Relaxed structures: In0.75Al0.1875Ga0.0625As/AlAs0.25Sb0.75 on In0.875Al0.125As(001)

Each layer is strained to the substrate's lattice, and an alloy is one quasirandom cell.

A superlattice of the two layers (Al28As30GaIn19Sb18), relaxed in r2SCAN:
96
Lattice="8.5334 0 0 0 8.5334 0 0 0 35.8633" pbc="T T T"
In 0.039 4.191 0.645
In 0.005 0.064 0.694
In 4.231 4.274 0.669
Al 4.259 0.006 0.764
As 6.304 0.014 2.135
As 6.398 4.253 2.148
As 2.228 0.023 2.162
As 2.138 4.24 2.23
In 6.337 2.136 3.702
In 2.176 6.412 3.697
In 6.359 6.399 3.667
In 2.198 2.117 3.772
As 8.525 6.405 5.133
As 8.507 2.13 5.175
As 4.276 6.398 5.3
As 4.299 2.135 5.378
Ga 4.284 4.294 6.675
In 8.503 4.287 6.674
Al 4.288 8.507 6.66
In 8.501 8.515 6.664
As 2.235 8.53 8.018
As 2.239 4.268 8.054
As 6.281 4.367 8.145
As 6.287 8.428 8.113
In 2.201 2.117 9.565
In 6.337 2.116 9.555
In 2.193 6.414 9.568
Al 6.337 6.417 9.557
As 8.425 6.392 10.893
As 8.53 2.14 10.996
As 4.376 6.495 11.074
As 4.275 2.039 11.176
In 8.492 4.297 12.497
Al 4.29 8.508 12.523
In 8.509 8.503 12.471
In 4.305 4.293 12.551
As 2.225 8.498 13.884
As 6.307 8.521 13.948
As 2.119 4.293 13.992
As 6.412 4.278 14.108
In 2.148 2.101 15.437
In 6.387 2.076 15.545
In 2.16 6.426 15.509
In 6.375 6.458 15.58
As 0.04 2.088 17.029
As 4.225 2.104 17.066
As 0.032 6.444 17.055
As 4.236 6.426 17.135
Al 0.019 4.264 18.272
Al 0.104 0.002 18.405
Al 4.248 4.238 18.356
Al 4.156 0.028 18.455
Sb 6.432 4.243 19.85
As 2.106 0.023 19.884
Sb 6.419 0.018 19.868
Sb 2.101 4.256 19.883
Al 2.119 6.512 21.303
Al 2.031 2.037 21.363
Al 6.519 2.13 21.445
Al 6.408 6.397 21.382
Sb 4.255 2.119 22.838
As 0.027 2.113 22.858
Sb 0.019 6.411 22.917
Sb 4.244 6.414 22.899
Al 0.018 4.13 24.328
Al 4.27 0.034 24.438
Al 0.001 0.13 24.351
Al 4.254 4.234 24.414
Sb 2.112 0.065 25.949
Sb 2.113 4.199 25.944
Sb 6.424 4.203 25.944
Sb 6.426 0.065 25.952
Al 2.117 6.396 27.395
Al 6.42 6.41 27.42
Al 2.132 2.135 27.601
Al 6.403 2.122 27.619
As 4.25 2.115 28.947
As 0.017 2.124 28.958
Sb 0.017 6.409 28.973
Sb 4.253 6.415 28.958
Al 0.097 0.115 30.419
Al 4.168 0.13 30.44
Al 4.261 4.137 30.369
Al 0.007 4.152 30.38
As 2.116 0.082 31.872
Sb 6.414 0.065 31.883
Sb 2.137 4.224 31.935
Sb 6.398 4.202 31.933
Al 2.148 6.547 33.268
Al 2.047 2.023 33.441
Al 6.379 6.423 33.375
Al 6.503 2.107 33.551
Sb 0.029 6.42 34.838
Sb 4.246 2.017 34.944
As 0.037 2.103 34.891
Sb 4.233 6.528 34.909
